Computed properties of SrSc2S2Se2 (Cccm)

SrSc2S2Se2 was derived from BaIn2S2Se2 (Cccm; itself a constructed crystal) by replacing In by Sc, then replacing Ba by Sr.

How was it computed?
We optimised the atoms and lattice with plane-wave r2SCAN in our DFT code, keeping the symmetry. We then ran the hybrid HSE06 (VASP) on the result. For comparison we relaxed it with PBEsol (our DFT code).

Computing times, on virtual CPUs of a shared AMD EPYC server
Method | k-points | One run
r2SCAN (our DFT code) | 4×4×2 | 66 s on 1 CPU
PBEsol (our DFT code) | 4×4×2 | 37 s on 1 CPU
MS2 (VASP) | 4×4×2 | not given
HSE06 (VASP) | 3×3×1 | not given
One run is the wall time to compute the 14-atom cell from scratch, at fixed geometry with those k-points, plus any analysis of its bands, orbitals and charges, which differs between methods.

A machine-learned potential finds that this structure, once disturbed, distorts and gains at least 45 meV per atom. The formation energy's elemental references include the S8 molecule.

Where are the atoms?
The crystal is orthorhombic (Cccm). Its primitive cell in extended XYZ format, in Å:
14
Lattice="3.4088 -5.3776 0 3.4088 5.3776 0 0 0 10.634" pbc="T T T"
S 1.426 0.92 0
S 5.391 -0.92 0
S 1.426 -0.92 5.317
S 5.391 0.92 5.317
Se 1.704 2.689 3.427
Se 1.704 2.689 7.207
Se 1.704 -2.689 1.89
Se 1.704 -2.689 8.745
Sc 3.452 -2.417 0
Sc 3.366 2.417 0
Sc 3.452 2.417 5.317
Sc 3.366 -2.417 5.317
Sr 0 0 2.659
Sr 0 0 7.976

What is known of its stability?
At 0 K, r2SCAN finds it unstable, with imaginary vibration at the zone centre (down to 43i cm⁻¹).

What does the calculation predict?
Band gap (eV): r2SCAN gives 2.44, HSE06 gives 3.17, PBEsol gives 1.89
Formation energy (eV/atom): r2SCAN gives −2.015, PBEsol gives −1.745
Volume per atom (Å³): r2SCAN gives 27.85, PBEsol gives 26.50
Mean static permittivity: r2SCAN gives 10.5, PBEsol gives 11.7

In r2SCAN the gap is indirect; the valence edge is mainly Se p and S p; the conduction edge is mainly Sc d.